Relaxed structures: P-6m2 InSe(0001) on Fm-3m PoO2(111)

1 cell of InSe(0001) on 1 of PoO2(111), with [11-20] along [10-1]; the film is strained by −4.5% and −4.5% in the plane and +3.0% along its normal. The learned potential PET-MAD placed the film on the substrate, for up to three pairs of terminations. DFT then relaxed up to 6 Å on each side of the interface, with the rest of the substrate held and the rest of the film rigid, and the same atoms of each slab alone.

The interface (8 In, 12 O, 6 Po and 8 Se atoms), relaxed in r2SCAN+rVV10:
34
Lattice="3.8459 0 0 -1.9229 3.3306 0 0 0 64.8" pbc="T T F"
O 3.729 0.058 6.625
Po 2.076 1.027 7.392
O -0.147 2.298 8.219
O 1.988 1.062 9.652
Po -0.131 2.32 10.506
O -1.884 3.295 11.291
O 0 2.22 12.908
Po 0 0 13.693
O 1.923 1.11 14.478
O 0 0 16.048
Po 1.923 1.11 16.833
O 0 2.22 17.618
O 1.926 1.046 19.231
Po -0.001 2.332 20.012
O 1.924 3.253 20.834
O -0.001 2.35 22.274
Po 1.923 3.132 23.114
O 1.923 1.209 23.898
Se 0.005 0.174 26.572
In 0.005 2.395 27.925
In 0.005 2.387 30.701
Se 0.005 0.166 32.067
Se 0.015 2.395 35.261
In 1.937 1.285 36.626
In 1.933 1.282 39.404
Se 0.01 2.393 40.769
Se 0.011 0.168 43.959
In 0.01 2.388 45.323
In 0.005 2.386 48.097
Se 0.005 0.166 49.461
Se 0.015 2.395 52.656
In 1.937 1.285 54.021
In 1.942 1.29 56.793
Se 0.02 2.398 58.157

The strained slab of P-6m2 InSe(0001) alone (8 In and 8 Se atoms), relaxed in r2SCAN+rVV10:
16
Lattice="3.8459 0 0 -1.9229 3.3306 0 0 0 44.8" pbc="T T F"
Se 0.009 0.16 6.604
In 0.008 2.38 7.969
In 0.006 2.376 10.744
Se 0.006 0.157 12.106
Se 0.016 2.385 15.3
In 1.938 1.275 16.665
In 1.933 1.272 19.443
Se 0.011 2.383 20.808
Se 0.012 0.158 23.998
In 0.011 2.378 25.362
In 0.005 2.377 28.136
Se 0.006 0.157 29.5
Se 0.016 2.385 32.695
In 1.938 1.275 34.06
In 1.943 1.28 36.832
Se 0.021 2.389 38.196
